Relaxed structures from a DFT study of interstitial H near the interface of amorphous HfO2 on amorphous InGa3Zn2O8

They can include metastable forms and reference structures, such as a clean host or a free molecule. Learned potentials proposed many of the starting structures, and made any amorphous part.

A periodic cell (Ga30HHf40In10O160Zn20, charge +1), relaxed in r2SCAN:
261
Lattice="11 0 0 0 11 0 0 0 25.96" pbc="T T T"
Ga 0.888 4.886 0.126
O 6.2 8.385 0.066
O 0.663 1.391 0.447
Ga 1.781 9.383 0.567
O 4.499 5.731 0.74
O 4.309 10.986 0.662
O 10.256 5.87 0.934
O 0.392 8.175 0.88
O 3.4 8.458 0.913
Zn 4.802 1.877 0.997
In 9.891 2.576 1.247
O 7.726 10.059 1.217
O 1.816 5.54 1.633
O 7.173 5.834 1.688
Zn 7.32 0.847 1.784
Zn 7.029 7.939 1.802
In 9.789 9.798 1.82
O 1.072 10.4 1.966
O 6.329 2.589 2.063
Zn 5.713 4.565 2.063
Ga 4.501 9.772 2.096
Ga 1.465 1.296 2.181
O 3.208 2.043 2.205
Ga 0.507 6.791 2.25
O 8.93 7.809 2.35
O 9.347 0.894 2.458
O 0.652 3.066 2.475
Ga 8.876 5.661 2.55
In 3.465 6.763 2.47
O 8.916 3.779 2.627
Zn 2.637 3.859 2.724
O 5.228 8.082 2.858
O 5.778 0.05 3.003
O 1.717 7.862 3.135
O 4.26 4.9 3.374
O 3.357 10.164 3.492
Zn 7.566 2.869 3.648
O 10.583 5.854 3.561
Zn 4.07 0.996 3.749
Ga 1.515 9.66 3.74
Ga 0.179 4.141 3.959
O 10.292 9.646 3.962
O 1.183 0.759 4.09
O 8.154 6.068 4.302
In 10.091 0.8 4.514
In 9.042 7.968 4.512
Ga 6.738 10.648 4.502
O 1.919 4.359 4.579
Ga 5.428 7.877 4.727
O 7.08 8.883 4.719
O 8.021 0.978 4.94
O 3.489 6.927 4.861
O 10.254 2.985 5.05
O 6.574 3.564 5.082
Ga 3.514 5.076 5.182
O 3.667 1.996 5.274
Ga 7.203 5.185 5.559
O 1.612 9.308 5.593
O 5.87 6.42 5.726
O 5.856 0.259 5.991
In 1.904 1.242 6.046
Ga 2.762 8.028 6.138
Zn 5.056 2.892 6.196
O 4.575 8.692 6.359
O 9.739 7.903 6.463
O 10.817 0.325 6.556
Zn 0.02 9.313 6.702
Ga 7.462 1.113 6.783
Ga 10.438 3.398 6.829
O 4.087 4.532 6.857
Ga 4.745 10.377 7.135
O 1.053 2.655 7.33
O 7.94 5.182 7.272
O 10.537 5.152 7.293
O 3.032 0.008 7.402
Zn 5.663 7.224 7.427
O 6.317 2.33 7.579
O 9.086 2.305 7.576
Ga 9.12 6.614 7.627
O 2.041 7.427 7.714
O 8.321 10.746 7.776
Ga 9.934 0.618 8.217
O 7.412 7.641 8.228
Zn 0.932 5.877 8.286
O 5.792 10.408 8.625
In 7.692 3.607 8.686
O 0.392 9.825 8.665
Ga 4.207 4.662 8.796
O 4.552 6.65 8.895
Ga 7.453 9.414 8.858
Ga 2.2 10.333 8.912
Zn 1.774 2.66 9.034
O 3.775 2.859 9.148
Zn 5.47 1.534 9.188
O 10.207 6.903 9.214
Ga 2.858 7.387 9.455
O 6.013 4.616 9.604
O 2.374 5.459 9.602
O 3.474 9.175 9.568
O 1.952 0.774 9.979
O 9.918 1.006 10.045
Ga 10.72 8.692 10.02
O 7.183 2.042 10.086
O 8.947 9.334 10.13
In 6.33 6.636 10.201
O 8.87 4.16 10.445
O 6.428 8.823 10.485
O 1.347 7.841 10.599
Ga 9.563 5.871 10.682
Ga 4.873 9.885 10.679
O 4.849 0.707 10.793
O 1.137 3.141 10.771
Ga 8.31 0.921 11.012
Zn 0.496 0.448 11.155
In 3.32 1.994 11.213
O 8.157 6.859 11.191
Ga 1.851 4.805 11.42
Zn 7.22 3.465 11.55
O 3.551 4.024 11.686
O 10.98 5.323 11.693
Ga 7.955 8.801 11.691
O 5.075 6.685 11.872
O 0.087 9.602 11.855
In 10.268 3.139 12.016
O 7.691 10.674 12.209
O 4.512 9.365 12.389
O 8.348 2.096 12.5
Ga 4.742 5.061 12.527
Ga 1.141 8.04 12.494
O 10.975 1.288 12.83
O 2.112 6.323 12.82
O 2.808 0.933 12.927
O 6.252 4.133 12.983
Zn 5.69 8.059 13.19
O 1.29 3.725 13.335
O 10.591 7.409 13.407
O 7.592 8.244 13.385
Zn 10.363 10.396 13.463
Zn 3.451 10.215 13.631
O 9.708 4.189 13.815
Hf 0.246 5.518 13.871
Hf 7.411 0.801 14.076
Hf 1.562 1.944 14.094
O 2.107 8.614 14.063
O 4.296 5.232 14.373
Zn 8.925 7.454 14.526
O 5.726 2.02 14.695
Hf 3.179 6.914 14.704
O 8.912 10.665 14.728
Hf 5.736 4.009 15.042
O 4.919 7.933 14.969
O 0.52 10.771 15.049
O 8.466 2.129 15.332
O 6.115 10.606 15.258
O 1.661 5.663 15.364
O 3.04 2.442 15.488
O 3.29 10.569 15.529
O 7.326 5.052 15.61
O 10.071 5.945 15.619
O 0.411 2.172 15.761
Hf 9.131 4.078 15.808
Hf 9.938 0.836 16.093
Hf 4.597 0.976 16.093
Hf 1.564 9.449 16.143
O 7.951 7.863 16.152
Hf 6.168 8.85 16.405
O 2.704 7.66 16.602
O 10.994 8.099 16.702
O 5.399 3.949 17.035
Hf 1.832 2.978 17.14
O 10.959 4.107 17.051
Hf 0.684 6.197 17.072
O 10.115 10.371 17.491
O 5.943 1.205 17.593
O 5.486 7.177 17.555
O 8.447 4.263 17.737
Hf 9.134 8.481 17.725
Hf 6.851 5.611 17.799
O 9.522 1.826 17.871
O 3.489 1.852 17.877
O 4.939 9.707 17.907
O 7.494 9.692 17.878
O 2.14 10.072 17.901
O 2.183 4.808 18.01
Hf 3.693 8.065 18.423
O 1.044 1.78 18.571
O 8.242 6.836 18.686
Hf 5.264 2.828 18.784
Hf 10.069 3.639 18.893
O 10.762 5.751 18.912
O 1.662 7.498 18.985
Hf 10.062 0.408 19.237
Hf 6.394 10.921 19.175
Hf 2.666 0.483 19.299
O 6.106 4.729 19.436
O 10.138 8.421 19.531
O 3.838 6.42 19.646
O 6.905 2.081 19.782
Hf 1.784 5.602 19.909
O 4.616 0.923 19.985
O 3.263 9.404 20.094
O 8.346 10.793 20.098
O 0.762 10.781 20.181
O 0.738 3.882 20.339
O 8.893 4.533 20.299
O 9.852 2.072 20.443
O 4.156 3.431 20.41
Hf 9.465 6.513 20.442
Hf 0.976 8.762 20.485
O 6.116 9.723 20.873
O 2.356 1.556 21.146
Hf 7.598 3.276 21.224
Hf 4.73 5.309 21.156
O 0.401 6.789 21.273
O 8.04 7.673 21.321
Hf 0.553 2.257 21.51
O 2.658 5.596 21.741
Hf 8.057 9.622 21.763
Hf 4.378 9.044 21.865
O 10.235 9.439 21.903
Hf 4.186 1.993 21.97
O 6.626 4.902 21.979
O 5.255 7.163 21.994
O 2.272 8.452 22.149
O 6.214 2.156 22.491
O 9.114 5.745 22.561
O 4.298 10.964 22.552
O 8.694 2.773 22.875
O 4.23 3.951 22.885
Hf 7.19 6.673 22.943
O 0.501 3.437 23.12
Hf 1.619 6.772 23.052
O 0.393 0.923 23.249
O 6.993 8.734 23.382
O 8.626 10.716 23.474
Hf 10.642 10.122 23.684
Hf 9.687 4.298 23.802
O 3.167 1.702 24.013
O 0.359 8.222 23.999
O 4.229 8.921 24.037
Hf 7.055 2.245 24.316
O 3.058 6.336 24.418
O 0.267 5.803 24.482
O 5.753 5.974 24.46
Hf 3.918 10.859 24.577
Hf 1.28 2.149 24.678
O 6.186 0.348 24.766
Hf 4.134 4.471 24.761
O 8.338 6.89 24.79
O 7.982 4.027 24.918
O 1.931 10.352 24.984
Hf 7.432 9.793 25.079
O 5.422 2.997 25.383
Hf 4.561 7.437 25.367
Hf 10.162 7.368 25.382
H 9.071 0.803 25.506
O 10.675 3.523 25.527
O 2.328 3.814 25.452
O 9.576 9.475 25.46
O 8.487 1.516 25.795
Zn 7.22 5.551 25.776

A periodic cell (Ga30HHf40In10O160Zn20, charge +1), relaxed in r2SCAN:
261
Lattice="11 0 0 0 11 0 0 0 25.96" pbc="T T T"
O 6.335 8.348 0.003
O 0.958 1.238 0.244
Ga 0.873 4.826 0.224
O 4.386 10.98 0.676
O 4.543 5.73 0.754
O 0.587 7.906 0.754
Ga 1.879 9.163 0.787
Zn 4.79 1.901 1.003
O 10.264 5.772 0.959
O 3.56 8.408 0.961
In 9.594 2.534 1.065
O 7.676 9.936 1.358
Zn 7.273 0.836 1.73
O 1.852 5.469 1.717
O 7.197 5.864 1.723
Zn 7.103 7.943 1.8
In 9.759 9.836 1.847
O 0.969 10.341 1.932
Ga 1.414 1.293 2.102
O 6.266 2.616 2.134
Zn 5.734 4.568 2.114
Ga 4.566 9.776 2.119
O 3.175 2.022 2.18
O 0.528 2.978 2.296
Ga 0.518 6.735 2.278
O 9.091 7.778 2.337
O 9.35 0.899 2.435
In 3.512 6.739 2.524
O 8.892 3.743 2.623
Ga 8.903 5.626 2.558
Zn 2.672 3.826 2.689
O 5.27 8.083 2.912
O 5.783 0.065 3.021
O 1.728 7.93 3.03
O 4.261 4.87 3.401
O 3.32 10.188 3.418
O 10.615 5.78 3.583
Zn 4.047 1.008 3.72
Zn 7.556 2.836 3.676
Ga 0.155 4.018 3.834
Ga 1.487 9.699 3.755
O 1.189 0.764 4.049
O 10.299 9.675 3.993
O 8.17 6.092 4.301
In 10.096 0.82 4.501
O 1.892 4.154 4.527
In 9.114 7.959 4.509
Ga 6.779 10.677 4.493
Ga 5.556 7.931 4.741
O 7.177 8.922 4.716
O 8.029 1.022 4.932
O 3.336 6.819 4.867
O 10.242 2.959 5.029
O 6.585 3.585 5.101
Ga 3.421 4.994 5.179
O 3.703 1.967 5.283
Ga 7.206 5.209 5.553
O 1.616 9.294 5.581
O 5.856 6.437 5.709
O 5.888 0.245 5.989
In 1.907 1.278 6.024
Ga 2.75 7.993 6.118
Zn 5.07 2.909 6.194
O 4.57 8.689 6.291
O 10.836 0.345 6.549
O 9.766 7.908 6.47
Zn 0.035 9.332 6.708
Ga 7.473 1.124 6.786
Ga 10.443 3.414 6.8
O 4.055 4.517 6.854
Ga 4.738 10.374 7.102
O 1.062 2.684 7.315
O 7.931 5.203 7.271
O 10.53 5.16 7.29
O 3.026 0.007 7.378
Zn 5.646 7.218 7.422
O 6.321 2.333 7.58
O 9.094 2.321 7.567
Ga 9.118 6.627 7.626
O 2.029 7.451 7.719
O 8.333 10.76 7.774
Ga 9.947 0.633 8.215
O 7.402 7.658 8.209
Zn 0.921 5.896 8.285
O 5.782 10.402 8.597
In 7.694 3.618 8.681
O 0.387 9.849 8.665
Ga 4.194 4.664 8.792
Ga 7.446 9.426 8.846
O 4.54 6.659 8.886
Ga 2.203 10.348 8.9
Zn 1.764 2.668 9.029
O 3.768 2.861 9.147
Zn 5.472 1.529 9.177
O 10.203 6.915 9.212
Ga 2.848 7.399 9.453
O 6.005 4.628 9.585
O 2.366 5.47 9.597
O 3.468 9.185 9.567
O 1.953 0.786 9.972
O 9.921 1.023 10.046
Ga 10.715 8.71 10.019
O 7.183 2.05 10.083
O 8.94 9.348 10.122
In 6.325 6.646 10.19
O 8.864 4.17 10.443
O 6.423 8.836 10.476
O 1.339 7.856 10.596
Ga 9.558 5.881 10.679
Ga 4.864 9.887 10.68
O 4.848 0.708 10.78
O 1.133 3.151 10.768
Ga 8.311 0.929 11.008
Zn 0.501 0.465 11.158
In 3.326 2.006 11.203
O 8.15 6.871 11.179
Ga 1.847 4.819 11.415
Zn 7.222 3.469 11.552
O 3.547 4.039 11.674
O 10.978 5.336 11.686
Ga 7.949 8.812 11.682
O 0.083 9.621 11.849
O 5.076 6.699 11.864
In 10.272 3.145 12.011
O 7.689 10.685 12.209
O 4.508 9.377 12.393
O 8.355 2.102 12.499
Ga 4.738 5.075 12.516
Ga 1.141 8.06 12.491
O 10.993 1.303 12.841
O 2.107 6.342 12.813
O 2.828 0.961 12.932
O 6.234 4.129 12.975
Zn 5.688 8.068 13.192
O 1.296 3.748 13.336
O 10.588 7.429 13.399
O 7.589 8.254 13.376
Zn 10.362 10.41 13.465
Zn 3.456 10.235 13.639
O 9.709 4.203 13.797
Hf 0.242 5.539 13.862
Hf 7.416 0.81 14.079
Hf 1.583 1.974 14.097
O 2.11 8.633 14.059
O 4.284 5.25 14.359
Zn 8.924 7.481 14.523
O 5.736 2.026 14.698
Hf 3.175 6.934 14.699
O 8.909 10.673 14.736
Hf 5.709 4.016 15.036
O 4.915 7.95 14.969
O 0.497 10.749 15.058
O 8.486 2.14 15.329
O 6.114 10.618 15.271
O 1.653 5.685 15.357
O 3.063 2.482 15.496
O 3.285 10.599 15.536
O 7.299 5.069 15.584
O 10.06 5.965 15.606
O 0.452 2.14 15.782
Hf 9.105 4.108 15.781
Hf 9.942 0.84 16.103
Hf 4.603 0.996 16.103
O 7.942 7.888 16.145
Hf 1.563 9.457 16.151
Hf 6.16 8.863 16.416
O 2.703 7.674 16.6
O 10.99 8.108 16.706
O 5.4 3.936 17.028
O 10.945 4.107 17.029
Hf 0.675 6.203 17.067
Hf 1.834 2.986 17.154
O 5.467 7.18 17.549
O 10.098 10.378 17.508
O 5.942 1.199 17.615
O 8.425 4.261 17.703
Hf 9.128 8.486 17.728
Hf 6.835 5.623 17.792
O 9.511 1.817 17.891
O 3.487 1.861 17.891
O 4.932 9.705 17.935
O 7.48 9.688 17.901
O 2.13 10.093 17.906
O 2.175 4.826 18.01
Hf 3.682 8.072 18.427
O 1.037 1.799 18.595
O 8.236 6.836 18.667
Hf 5.272 2.839 18.794
Hf 10.038 3.635 18.87
O 10.748 5.751 18.897
O 1.651 7.503 18.98
Hf 6.379 10.917 19.202
Hf 10.036 0.399 19.261
Hf 2.65 0.498 19.316
O 6.055 4.774 19.415
O 10.133 8.428 19.534
O 3.832 6.46 19.69
O 6.902 2.093 19.8
Hf 1.772 5.612 19.915
O 4.613 0.921 19.997
O 3.233 9.404 20.102
O 8.322 10.792 20.121
O 8.837 4.515 20.239
O 0.75 10.789 20.192
O 0.712 3.892 20.315
O 4.171 3.434 20.422
Hf 9.461 6.486 20.421
O 9.808 2.074 20.478
Hf 0.966 8.76 20.491
O 6.109 9.709 20.931
O 2.355 1.593 21.153
Hf 4.739 5.309 21.165
Hf 7.633 3.232 21.276
O 0.409 6.791 21.262
O 8.032 7.658 21.299
Hf 0.538 2.282 21.49
O 2.648 5.573 21.749
Hf 8.049 9.597 21.788
Hf 4.337 9.017 21.866
O 10.208 9.471 21.896
Hf 4.223 1.981 21.966
O 6.636 4.873 21.976
O 5.287 7.159 22.052
O 2.265 8.438 22.171
O 9.147 5.681 22.443
O 6.235 2.113 22.506
O 4.24 10.934 22.518
O 4.237 3.94 22.894
Hf 7.25 6.635 22.927
O 8.67 2.837 22.99
O 0.43 3.49 23.078
Hf 1.632 6.747 23.073
O 0.466 0.893 23.259
O 7.252 8.653 23.522
O 8.632 10.76 23.479
Hf 10.579 10.145 23.682
Hf 9.645 4.403 23.91
O 0.272 8.194 23.931
O 3.2 1.669 24.035
O 4.263 8.924 24.054
Hf 7.131 2.171 24.396
O 3.138 6.362 24.39
O 0.326 5.765 24.527
O 5.832 5.912 24.482
O 6.098 0.279 24.644
Hf 1.326 2.284 24.571
Hf 4.063 10.866 24.565
O 8.519 6.416 24.709
Hf 4.184 4.471 24.767
O 8.119 3.819 25.229
Hf 7.516 9.924 25.174
O 1.974 10.209 25.186
O 5.45 2.975 25.388
Hf 10.184 7.335 25.381
Hf 4.669 7.418 25.362
O 10.727 3.421 25.533
O 2.361 3.868 25.454
O 9.591 9.384 25.52
H 1.554 0.052 25.63
Zn 7.218 5.413 25.836
O 8.203 1.19 25.88

A periodic cell (Ga30HHf40In10O160Zn20, net moment 1 μB), relaxed in r2SCAN:
261
Lattice="11 0 0 0 11 0 0 0 25.96" pbc="T T T"
O 0.99 1.236 0.239
Ga 0.865 4.799 0.244
Ga 1.854 9.207 0.646
O 4.531 5.722 0.734
O 0.62 7.882 0.738
O 4.33 10.981 0.654
O 3.524 8.416 0.934
Zn 4.782 1.884 1.011
In 9.499 2.583 1.044
O 10.262 5.748 0.951
O 7.672 9.924 1.356
Zn 7.272 0.819 1.749
O 1.846 5.459 1.719
O 7.183 5.871 1.724
Zn 7.091 7.95 1.807
In 9.757 9.841 1.84
O 0.982 10.341 1.892
O 6.262 2.616 2.117
Zn 5.732 4.57 2.135
Ga 4.524 9.774 2.105
Ga 1.403 1.301 2.166
O 3.164 2.024 2.187
O 0.509 2.98 2.269
Ga 0.506 6.734 2.28
O 9.1 7.764 2.318
O 9.342 0.914 2.407
In 3.484 6.753 2.514
O 8.862 3.755 2.639
Ga 8.886 5.635 2.578
Zn 2.686 3.832 2.699
O 5.245 8.081 2.889
O 5.755 0.06 3.003
O 1.698 7.895 3.082
O 4.257 4.894 3.4
O 3.302 10.18 3.425
O 10.6 5.768 3.575
Zn 4.036 0.997 3.735
Zn 7.533 2.816 3.687
Ga 1.472 9.676 3.736
Ga 0.152 4.013 3.825
O 1.17 0.761 4.043
O 10.296 9.678 3.971
O 8.157 6.104 4.307
In 10.074 0.821 4.498
O 1.889 4.177 4.517
In 9.093 7.975 4.509
Ga 6.751 10.672 4.485
Ga 5.509 7.92 4.732
O 7.144 8.913 4.692
O 8.003 1.028 4.917
O 3.361 6.845 4.876
O 10.241 2.959 5.023
O 6.555 3.596 5.094
Ga 3.418 5.014 5.184
O 3.681 1.967 5.286
Ga 7.193 5.213 5.557
O 1.605 9.314 5.581
O 5.848 6.442 5.719
O 5.876 0.246 5.99
In 1.89 1.264 6.036
Ga 2.738 8.013 6.125
Zn 5.049 2.913 6.196
O 4.559 8.698 6.307
O 10.819 0.351 6.548
O 9.748 7.926 6.473
Zn 0.025 9.343 6.713
Ga 7.46 1.13 6.782
Ga 10.437 3.423 6.795
O 4.037 4.522 6.862
Ga 4.729 10.382 7.112
O 1.053 2.695 7.319
O 7.917 5.21 7.276
O 10.521 5.175 7.277
O 3.02 0.015 7.399
Zn 5.636 7.239 7.424
O 6.307 2.339 7.581
O 9.085 2.332 7.568
Ga 9.111 6.631 7.621
O 2.019 7.462 7.727
O 8.321 10.773 7.787
Ga 9.938 0.649 8.222
O 7.392 7.663 8.227
Zn 0.918 5.899 8.273
O 5.77 10.41 8.613
In 7.684 3.623 8.681
O 0.378 9.86 8.676
Ga 4.189 4.668 8.797
O 4.535 6.661 8.895
Ga 7.439 9.436 8.854
Ga 2.195 10.352 8.916
Zn 1.751 2.668 9.034
Zn 5.465 1.525 9.177
O 3.759 2.864 9.158
O 10.195 6.92 9.214
Ga 2.842 7.405 9.459
O 5.998 4.626 9.613
O 2.355 5.477 9.603
O 3.459 9.189 9.59
O 1.95 0.79 9.995
Ga 10.707 8.711 10.018
O 9.911 1.039 10.064
O 7.174 2.053 10.085
O 8.934 9.357 10.137
In 6.325 6.654 10.187
O 8.858 4.171 10.458
O 6.417 8.842 10.492
O 1.329 7.864 10.606
Ga 9.552 5.886 10.677
Ga 4.86 9.895 10.69
O 4.856 0.716 10.801
O 1.12 3.158 10.778
Ga 8.294 0.927 11.012
Zn 0.488 0.474 11.169
In 3.33 2.013 11.203
O 8.147 6.874 11.195
Ga 1.836 4.829 11.409
Zn 7.199 3.473 11.544
O 3.534 4.048 11.685
O 10.973 5.349 11.693
Ga 7.944 8.812 11.691
O 5.083 6.706 11.874
O 0.079 9.634 11.863
In 10.255 3.144 11.999
O 7.68 10.687 12.223
O 4.501 9.385 12.407
O 8.335 2.103 12.508
Ga 4.736 5.081 12.513
Ga 1.134 8.076 12.496
O 2.101 6.36 12.821
O 2.839 0.985 12.949
O 10.997 1.318 12.868
O 6.218 4.118 12.986
Zn 5.683 8.076 13.199
O 1.303 3.774 13.347
O 10.585 7.446 13.416
O 7.582 8.263 13.39
Zn 10.347 10.415 13.469
Zn 3.448 10.249 13.646
O 9.708 4.203 13.796
Hf 0.234 5.55 13.859
Hf 7.411 0.817 14.077
Hf 1.595 2.007 14.096
O 2.107 8.645 14.07
O 4.271 5.256 14.359
Zn 8.922 7.499 14.531
O 5.734 2.023 14.708
Hf 3.166 6.938 14.697
O 8.89 10.674 14.744
Hf 5.68 4.012 15.04
O 4.907 7.954 14.98
O 0.459 10.708 15.076
O 8.494 2.144 15.33
O 6.103 10.617 15.284
O 1.643 5.695 15.355
O 3.08 2.51 15.507
O 3.267 10.617 15.544
O 7.274 5.069 15.582
O 10.048 5.969 15.608
O 0.486 2.099 15.798
Hf 9.084 4.118 15.768
Hf 9.939 0.833 16.104
Hf 4.604 0.994 16.114
O 7.935 7.889 16.156
Hf 1.559 9.45 16.153
Hf 6.152 8.863 16.424
O 2.696 7.668 16.606
O 10.982 8.105 16.721
O 5.394 3.926 17.037
O 10.937 4.094 17.012
Hf 0.665 6.199 17.063
Hf 1.835 2.977 17.165
O 10.074 10.375 17.517
O 5.943 1.19 17.628
O 5.458 7.176 17.554
O 8.415 4.26 17.695
Hf 9.12 8.48 17.742
Hf 6.823 5.621 17.794
O 3.482 1.85 17.901
O 9.509 1.814 17.891
O 4.922 9.701 17.943
O 7.468 9.677 17.922
O 2.121 10.087 17.913
O 2.166 4.822 18.007
Hf 3.672 8.069 18.432
O 1.029 1.793 18.613
O 8.225 6.829 18.673
Hf 5.275 2.831 18.803
Hf 10.026 3.634 18.857
O 10.736 5.748 18.885
O 1.644 7.502 18.987
Hf 6.385 10.913 19.224
Hf 10.04 0.399 19.261
Hf 2.654 0.484 19.324
O 6.045 4.772 19.415
O 10.127 8.423 19.546
O 3.825 6.455 19.693
O 6.906 2.087 19.807
Hf 1.769 5.614 19.914
O 4.617 0.909 20.005
O 3.23 9.4 20.108
O 8.335 10.787 20.135
O 8.825 4.508 20.227
O 0.749 10.788 20.2
O 0.7 3.896 20.299
O 4.172 3.422 20.425
Hf 9.46 6.471 20.424
O 9.791 2.077 20.48
Hf 0.959 8.756 20.509
O 6.125 9.711 20.958
O 2.355 1.598 21.143
Hf 4.739 5.298 21.17
Hf 7.646 3.221 21.289
O 0.405 6.775 21.259
O 8.046 7.649 21.304
Hf 0.536 2.28 21.462
O 2.643 5.554 21.745
Hf 8.086 9.588 21.807
Hf 4.346 9.007 21.87
O 10.251 9.458 21.914
Hf 4.225 1.973 21.975
O 6.64 4.858 21.974
O 5.302 7.145 22.042
O 2.264 8.415 22.174
O 9.149 5.654 22.435
O 6.235 2.092 22.498
O 4.196 10.922 22.513
O 4.249 3.946 22.895
Hf 7.256 6.623 22.928
O 8.652 2.845 23.022
O 0.442 3.509 23.049
Hf 1.626 6.723 23.079
O 0.451 0.919 23.239
O 7.289 8.633 23.53
O 8.671 10.739 23.486
Hf 10.638 10.128 23.711
Hf 9.633 4.407 23.939
O 0.26 8.152 23.933
O 3.197 1.692 23.997
O 4.293 8.904 24.032
Hf 7.095 2.142 24.407
O 3.146 6.359 24.375
Hf 1.333 2.321 24.499
O 0.322 5.739 24.536
O 5.845 5.906 24.48
O 6.065 0.258 24.629
Hf 3.959 10.832 24.559
O 8.535 6.348 24.705
Hf 4.187 4.477 24.775
O 1.927 10.212 25.063
Hf 7.51 9.94 25.173
O 8.143 3.769 25.307
O 5.444 2.97 25.38
O 2.359 3.866 25.443
Hf 10.18 7.322 25.403
Hf 4.673 7.419 25.37
O 10.744 3.372 25.523
O 9.609 9.374 25.526
H 1.354 0.349 25.849
Zn 7.211 5.385 25.847
O 8.173 1.141 25.857
O 6.337 8.344 25.953
